Relaxed crystal structures

BaTiO(BO3)F (P63), relaxed in r2SCAN:
{"group": "P6_3", "cell": {"a": 4.923, "c": 9.766}, "sites": [["Ba", "2a", 0, 0, 0], ["Ti", "2b", "1/3", "2/3", 0.2632], ["B", "2b", "1/3", "2/3", 0.7427], ["O", "6c", 0.3721, 0.298, 0.2436], ["O", "2b", "1/3", "2/3", 0.439], ["F", "2b", "1/3", "2/3", 0.0503]]}

BaTiO(BO3)F (P1), relaxed in r2SCAN:
{"group": "P1", "cell": {"a": 5.044, "b": 4.287, "c": 5.474, "alpha": 92.47, "beta": 111.52, "gamma": 96.77}, "sites": [["Ba", "1a", 0.14, 0.51, 0.54], ["Ti", "1a", -0.0528, 0.0106, -0.0188], ["B", "1a", 0.5791, -0.0716, 0.3698], ["O", "1a", 0.7448, -0.073, 0.2204], ["O", "1a", 0.3054, 0.0022, 0.2892], ["O", "1a", 0.6878, -0.1626, 0.6254], ["O", "1a", -0.0527, 0.4097, -0.0193], ["F", "1a", 0.2329, 0.0289, 0.8093]]}

LiBa3Ta2O5(BO3)2F (Amm2), relaxed in r2SCAN:
{"group": "Amm2", "cell": {"a": 3.914, "b": 15.319, "c": 9.06}, "sites": [["Ba", "2b", 0.5, 0, 0.598], ["Ba", "4e", 0.5, 0.3201, 0.7537], ["Li", "2a", 0, 0, 0.2643], ["Ta", "4d", 0, 0.1203, 0.9111], ["B", "4d", 0, 0.3265, 0.0406], ["O", "2a", 0, 0, 0.8288], ["O", "4d", 0, 0.0971, 0.109], ["F", "2b", 0.5, 0, 0.3], ["O", "4e", 0.5, 0.1286, 0.8866], ["O", "4d", 0, 0.0975, 0.464], ["O", "4d", 0, 0.2503, 0.9572], ["O", "4d", 0, 0.1788, 0.6907]]}

LiBa3Nb2O5(BO3)2F (Amm2), relaxed in r2SCAN:
{"group": "Amm2", "cell": {"a": 3.914, "b": 15.302, "c": 9.085}, "sites": [["Ba", "2b", 0.5, 0, 0.598], ["Ba", "4e", 0.5, 0.3175, 0.7523], ["Li", "2a", 0, 0, 0.2758], ["Nb", "4d", 0, 0.1198, 0.9108], ["B", "4d", 0, 0.327, 0.0373], ["O", "2a", 0, 0, 0.826], ["O", "4d", 0, 0.0973, 0.1061], ["F", "2b", 0.5, 0, 0.2985], ["O", "4e", 0.5, 0.129, 0.8847], ["O", "4d", 0, 0.0967, 0.4609], ["O", "4d", 0, 0.2511, 0.9532], ["O", "4d", 0, 0.1789, 0.6866]]}

LiBa3Nb2O5(BO3)2F (Amm2), relaxed in PBEsol:
{"group": "Amm2", "cell": {"a": 3.897, "b": 15.218, "c": 9.05}, "sites": [["Ba", "2b", 0.5, 0, 0.598], ["Ba", "4e", 0.5, 0.3179, 0.7522], ["Li", "2a", 0, 0, 0.279], ["Nb", "4d", 0, 0.1204, 0.9089], ["B", "4d", 0, 0.3273, 0.0366], ["O", "2a", 0, 0, 0.8242], ["O", "4d", 0, 0.0991, 0.106], ["F", "2b", 0.5, 0, 0.2992], ["O", "4e", 0.5, 0.1291, 0.8817], ["O", "4d", 0, 0.0949, 0.4624], ["O", "4d", 0, 0.252, 0.9488], ["O", "4d", 0, 0.181, 0.6865]]}

Ba3Al2TiO4(BO3)2F2 (Amm2), relaxed in r2SCAN:
{"group": "Amm2", "cell": {"a": 3.847, "b": 14.916, "c": 8.567}, "sites": [["Ba", "2b", 0.5, 0, 0.596], ["Ba", "4e", 0.5, 0.3064, 0.7125], ["Ti", "2a", 0, 0, 0.2289], ["Al", "4d", 0, 0.1146, 0.8802], ["B", "4d", 0, 0.3268, 0.0143], ["O", "2a", 0, 0, 0.8107], ["O", "4d", 0, 0.0917, 0.0899], ["O", "2b", 0.5, 0, 0.2697], ["F", "4e", 0.5, 0.1276, 0.875], ["O", "4d", 0, 0.099, 0.4208], ["O", "4d", 0, 0.2432, 0.9473], ["O", "4d", 0, 0.1645, 0.6745]]}

LiBa3Nb2O5(BO3)2F (Imm2), relaxed in r2SCAN:
{"group": "Imm2", "cell": {"a": 7.792, "b": 15.297, "c": 9.057}, "sites": [["Li", "4c", 0.2402, 0, -0.0007], ["Ba", "2a", 0, 0, 0.3308], ["Ba", "2b", 0, 0.5, 0.8179], ["Ba", "4d", 0, 0.1851, 0.9906], ["Ba", "4d", 0, 0.323, 0.469], ["Nb", "8e", 0.2473, 0.1198, 0.6395], ["B", "8e", 0.233, 0.3262, 0.7659], ["O", "4c", 0.2761, 0, 0.5578], ["O", "4d", 0, 0.1162, 0.5896], ["O", "4d", 0, 0.3572, 0.1435], ["O", "8e", 0.2152, 0.2498, 0.6841], ["O", "8e", 0.2295, 0.3226, 0.9161], ["O", "8e", 0.2345, 0.0958, 0.8346], ["O", "8e", 0.2496, 0.0986, 0.1876], ["F", "2a", 0, 0, 0.0349], ["F", "2b", 0, 0.5, 0.5174]]}
